Relaxed crystal structures

FeGaO3 (Pna21), relaxed in r2SCAN+U:
{"group": "Pna2_1", "cell": {"a": 5.17, "b": 5.043, "c": 7.388}, "sites": [["Fe", "4a", 0.0353, 0.0034, 0], ["Ga", "4a", 0.0242, 0.5016, 0.2723], ["O", "4a", 0.0911, 0.3616, 0.5374], ["O", "4a", 0.1136, 0.8532, 0.7307], ["O", "4a", 0.2419, 0.7971, 0.3782]]}

CdFeO3 (Pnma), relaxed in r2SCAN+U:
{"group": "Pnma", "cell": {"a": 5.344, "b": 7.532, "c": 5.275}, "sites": [["Cd", "4c", 0.0404, 0.25, 0.4912], ["Fe", "4a", 0, 0, 0], ["O", "4c", 0.4722, 0.25, 0.5889], ["O", "8d", 0.2074, 0.5467, 0.7023]]}

FeNbO3 (Pnma), relaxed in r2SCAN+U:
{"group": "Pnma", "cell": {"a": 5.35, "b": 7.734, "c": 5.38}, "sites": [["Fe", "4c", 0.0262, 0.25, 0.5164], ["Nb", "4a", 0, 0, 0], ["O", "4c", 0.4087, 0.25, 0.6157], ["O", "8d", 0.1794, 0.562, 0.6687]]}
